Relaxed structures: P63/mmc Sc2O2S(0001) on Pmmn CrSBr(001)

6 cells of Sc2O2S(0001) on 4 of CrSBr(001), with [11-20] along [100]; the film is strained by +3.6% and −0.1% in the plane and −1.1% along its normal. The learned potential PET-MAD placed the film on the substrate, for up to three pairs of terminations. DFT then relaxed up to 6 Å on each side of the interface, with the rest of the substrate held and the rest of the film rigid, and the same atoms of each slab alone.

The interface (24 Br, 24 Cr, 36 O, 42 S and 36 Sc atoms), relaxed in r2SCAN+rVV10:
162
Lattice="3.5253 0 0 0 18.9838 0 0 0 56" pbc="T T F"
Br 0 2.373 7.187
Br 0 7.119 7.187
Br 0 11.865 7.187
Br 0 16.611 7.187
Cr 1.763 2.373 8.965
Cr 1.763 7.119 8.965
Cr 1.763 11.865 8.965
Cr 1.763 16.611 8.965
S 1.763 0 9.369
S 1.763 4.746 9.369
S 1.763 9.492 9.369
S 1.763 14.238 9.369
S 0 2.373 10.577
S 0 7.119 10.577
S 0 11.865 10.577
S 0 16.611 10.577
Cr 0 0 10.982
Cr 0 4.746 10.982
Cr 0 9.492 10.982
Cr 0 14.238 10.982
Br 1.763 0 12.759
Br 1.763 4.746 12.759
Br 1.763 9.492 12.759
Br 1.763 14.238 12.759
Br 0 2.373 15.161
Br 0 7.119 15.161
Br 0 11.865 15.161
Br 0 16.611 15.161
Cr 1.763 2.373 16.938
Cr 1.763 7.119 16.938
Cr 1.763 11.865 16.938
Cr 1.763 16.611 16.938
S 1.763 0 17.343
S 1.763 4.746 17.343
S 1.763 9.492 17.343
S 1.763 14.238 17.343
S 0 2.373 18.551
S 0 7.119 18.551
S 0 11.865 18.551
S 0 16.611 18.551
Cr 0 0 18.955
Cr 0 4.746 18.955
Cr 0 9.492 18.955
Cr 0 14.238 18.955
Br 1.763 0 20.733
Br 1.763 4.746 20.733
Br 1.763 9.492 20.733
Br 1.763 14.238 20.733
Br 0 2.373 23.135
Br 0 7.119 23.135
Br 0 11.865 23.135
Br 0 16.611 23.135
Cr 1.763 2.373 24.915
Cr 1.763 7.119 24.914
Cr 1.762 11.865 24.913
Cr 1.762 16.611 24.913
S 1.762 0 25.323
S 1.764 4.746 25.323
S 1.763 9.491 25.322
S 1.76 14.238 25.32
S 0.002 2.373 26.526
S 0.002 7.119 26.526
S 3.523 11.866 26.524
S 3.523 16.611 26.525
Cr 0.001 4.747 26.936
Cr 0 9.491 26.935
Cr 3.523 14.24 26.932
Cr 3.524 18.981 26.935
Br 1.761 0.003 28.722
Br 1.784 4.741 28.723
Br 1.764 9.496 28.721
Br 1.74 14.236 28.717
O 2.536 1.272 31.809
O 0.746 4.426 31.818
O 2.534 7.591 31.8
O 0.762 10.762 31.807
O 2.551 13.917 31.825
O 0.765 17.082 31.8
Sc 0.769 8.637 32.344
Sc 2.53 18.129 32.342
Sc 0.762 2.311 32.358
Sc 2.521 5.477 32.352
Sc 2.534 11.801 32.358
Sc 0.776 14.969 32.359
S 0.768 0.192 34.121
S 2.525 3.359 34.131
S 0.764 6.525 34.123
S 2.53 9.684 34.122
S 0.772 12.849 34.133
S 2.533 16.018 34.124
Sc 0.767 2.315 35.907
Sc 2.529 5.478 35.906
Sc 0.767 8.642 35.905
Sc 2.531 11.806 35.907
Sc 0.769 14.97 35.908
Sc 2.53 18.135 35.905
O 2.53 1.242 36.408
O 0.767 4.409 36.409
O 2.53 7.571 36.407
O 0.768 10.733 36.408
O 2.532 13.9 36.409
O 0.768 17.063 36.407
O 0.767 2.341 38.014
O 2.53 5.505 38.014
O 0.767 8.669 38.014
O 2.53 11.833 38.014
O 0.767 14.997 38.014
O 2.53 18.161 38.014
Sc 2.531 1.271 38.521
Sc 0.768 4.435 38.521
Sc 2.531 7.599 38.521
Sc 0.768 10.762 38.521
Sc 2.531 13.926 38.521
Sc 0.768 17.09 38.521
S 0.768 0.224 40.305
S 2.531 3.388 40.305
S 0.768 6.552 40.305
S 2.531 9.716 40.305
S 0.768 12.88 40.305
S 2.531 16.044 40.305
Sc 2.529 1.268 42.088
Sc 0.766 4.432 42.088
Sc 2.529 7.596 42.088
Sc 0.766 10.76 42.088
Sc 2.529 13.924 42.088
Sc 0.766 17.088 42.088
O 0.767 2.339 42.595
O 2.53 5.503 42.595
O 0.767 8.667 42.595
O 2.53 11.831 42.595
O 0.767 14.995 42.595
O 2.53 18.159 42.595
O 2.53 1.241 44.206
O 0.767 4.405 44.206
O 2.53 7.569 44.206
O 0.767 10.733 44.206
O 2.53 13.897 44.206
O 0.767 17.061 44.206
Sc 0.766 2.311 44.707
Sc 2.529 5.475 44.707
Sc 0.766 8.639 44.707
Sc 2.529 11.803 44.707
Sc 0.766 14.967 44.707
Sc 2.529 18.131 44.707
S 0.766 0.194 46.483
S 2.528 3.358 46.483
S 0.766 6.522 46.483
S 2.528 9.686 46.483
S 0.766 12.85 46.483
S 2.528 16.014 46.483
Sc 0.767 2.32 48.256
Sc 2.529 5.484 48.256
Sc 0.767 8.648 48.256
Sc 2.529 11.812 48.256
Sc 0.767 14.976 48.256
Sc 2.529 18.14 48.256
O 2.529 1.266 48.808
O 0.766 4.43 48.808
O 2.529 7.594 48.808
O 0.766 10.758 48.808
O 2.529 13.922 48.808
O 0.766 17.086 48.808

The strained slab of P63/mmc Sc2O2S(0001) alone (36 O, 18 S and 36 Sc atoms), relaxed in r2SCAN+rVV10:
90
Lattice="3.5253 0 0 0 18.9838 0 0 0 30.24" pbc="T T F"
O 2.53 1.262 6.619
O 0.768 4.426 6.618
O 2.532 7.59 6.619
O 0.767 10.753 6.616
O 2.53 13.916 6.617
O 0.769 17.083 6.617
Sc 0.769 2.313 7.17
Sc 2.532 5.476 7.171
Sc 0.77 8.641 7.17
Sc 2.534 11.804 7.17
Sc 0.767 14.968 7.17
Sc 2.53 18.132 7.169
S 0.767 0.19 8.943
S 2.529 3.354 8.944
S 0.767 6.519 8.942
S 2.529 9.683 8.943
S 0.767 12.847 8.943
S 2.528 16.009 8.941
Sc 0.767 2.308 10.718
Sc 2.529 5.473 10.719
Sc 0.767 8.637 10.718
Sc 2.529 11.801 10.719
Sc 0.766 14.965 10.718
Sc 2.53 18.129 10.718
O 2.531 1.238 11.22
O 0.768 4.403 11.22
O 2.53 7.567 11.22
O 0.767 10.731 11.22
O 2.53 13.895 11.219
O 0.769 17.058 11.22
O 0.767 2.337 12.83
O 2.53 5.501 12.83
O 0.767 8.665 12.83
O 2.53 11.829 12.83
O 0.767 14.993 12.83
O 2.53 18.157 12.83
Sc 2.53 1.266 13.337
Sc 0.768 4.43 13.337
Sc 2.53 7.594 13.337
Sc 0.768 10.758 13.337
Sc 2.53 13.922 13.337
Sc 0.768 17.086 13.337
S 0.768 0.22 15.12
S 2.53 3.384 15.12
S 0.768 6.548 15.12
S 2.53 9.712 15.12
S 0.768 12.876 15.12
S 2.53 16.04 15.12
Sc 2.529 1.264 16.904
Sc 0.766 4.428 16.904
Sc 2.529 7.592 16.904
Sc 0.766 10.756 16.904
Sc 2.529 13.92 16.904
Sc 0.766 17.084 16.904
O 0.767 2.334 17.41
O 2.529 5.498 17.41
O 0.767 8.662 17.41
O 2.529 11.826 17.41
O 0.767 14.99 17.41
O 2.529 18.154 17.41
O 2.529 1.236 19.022
O 0.767 4.4 19.022
O 2.529 7.564 19.022
O 0.767 10.728 19.022
O 2.529 13.892 19.022
O 0.767 17.056 19.022
Sc 0.766 2.307 19.522
Sc 2.529 5.471 19.522
Sc 0.766 8.634 19.522
Sc 2.529 11.799 19.522
Sc 0.766 14.962 19.522
Sc 2.529 18.126 19.522
S 0.765 0.19 21.298
S 2.528 3.353 21.298
S 0.765 6.517 21.298
S 2.528 9.681 21.298
S 0.765 12.845 21.298
S 2.528 16.009 21.298
Sc 0.766 2.315 23.072
Sc 2.529 5.479 23.072
Sc 0.766 8.643 23.072
Sc 2.529 11.807 23.072
Sc 0.766 14.971 23.072
Sc 2.529 18.135 23.072
O 2.529 1.262 23.624
O 0.766 4.426 23.624
O 2.529 7.589 23.624
O 0.766 10.754 23.624
O 2.529 13.917 23.624
O 0.766 17.081 23.624
